Relaxed surfaces of Ti2Nb4N3Cl6 (C2/m)

Miller indices refer to the conventional cell with roughly a = 5.7 Å, b = 9.8 Å, c = 8.8 Å, beta = 90.0°. A slab's termination, or an adsorbate's site, needn't be the most stable one. Unless it was free, the lattice is the bulk crystal's, which may come from another functional.

A (001) slab (12 Cl, 6 N, 8 Nb and 4 Ti atoms), relaxed in r2SCAN+D4:
30
Lattice="5.7679 0 0 -2.884 5.0553 0 0 0 28.7665" pbc="T T F"
Cl 4.769 1.659 7.38
Cl 1.885 3.396 7.38
Cl 1.909 0 7.479
Nb 0.906 1.765 9.146
Nb 3.79 3.29 9.146
Ti 3.94 0 9.168
N 0 0 10.112
N 2.883 1.508 10.113
N -0.001 3.547 10.113
Ti 1.827 0 11.057
Nb -0.907 1.764 11.079
Nb 1.977 3.292 11.079
Cl 3.857 0 12.747
Cl 0.999 1.658 12.842
Cl -1.885 3.397 12.842
Cl 4.803 1.658 15.924
Cl 1.919 3.397 15.924
Cl 1.944 0 16.019
Ti 3.975 0 17.709
Nb 0.94 1.764 17.688
Nb 3.824 3.292 17.688
N 0.033 0 18.655
N 2.918 1.508 18.654
N 0.034 3.547 18.654
Ti 1.862 0 19.598
Nb -0.872 1.765 19.621
Nb 2.012 3.29 19.621
Cl 3.892 0 21.287
Cl 1.032 1.659 21.387
Cl -1.852 3.396 21.387
